Zr3NbRu (R3m)

This crystal was modelled from Ti4Ru (R-3m; itself a constructed crystal) by replacing Ti by Zr, then replacing 25% of the Zr by Nb in an ordered pattern.

How was it computed?
r2SCAN: meta-GGA DFT (VASP), gave the structure
PBEsol: plane-wave DFT (VASP), relaxed for itself
PET-OMAD-S: machine-learned potential, relaxed for itself

Computing times, on virtual CPUs of a shared Intel Xeon server
Method | k-points | One run
r2SCAN (VASP) | 10×10×10 | 4.5 min on 2 CPUs
PBEsol (VASP) | 10×10×10 | 3 min on 1 CPU
MS-PBEl (VASP) | 10×10×10 | 9.3 min on 1 CPU
PET-OMAD-S | n/a | under 1 s on 1 CPU
One run is the wall time to compute the 5-atom cell from scratch, at fixed geometry with those k-points, plus any analysis of its bands, orbitals and charges, which differs between methods.

The density of states is a broadened average over interpolated bands, and can be 20% or more from the value at the Fermi level itself.

Where are the atoms?
The crystal is trigonal (R3m). Its primitive cell in extended XYZ format, in Å:
5
Lattice="2.3944 1.3824 4.9322 -2.3944 1.3824 4.9322 0 -2.7649 4.9322" pbc="T T T"
Nb 0 0 2.713
Zr 0 0 12.105
Zr 0 0 5.798
Zr 0 0 8.92
Ru 0 0 0.056

What does the calculation predict?
Property | Method and value
Formation energy (eV/atom) | r2SCAN gives −0.248, PBEsol gives −0.221, PET-OMAD-S gives −0.235
Volume per atom (Å³) | r2SCAN gives 19.59, PBEsol gives 18.84, PET-OMAD-S gives 18.90
Bulk modulus (GPa) | PET-OMAD-S gives 121
Density of states within 0.4 eV of E_F (states/eV per atom) | r2SCAN gives 0.87, PBEsol gives 0.94

It has no band gap in r2SCAN, and the states at the Fermi level are mainly Zr d and Nb d.

What is known of its stability?
At 0 K, PET-OMAD-S finds no imaginary vibration in a supercell of 40 atoms. Its r2SCAN energy of mixing from Zr4Ru and Nb4Ru in the R-3m structure is +7 meV/atom.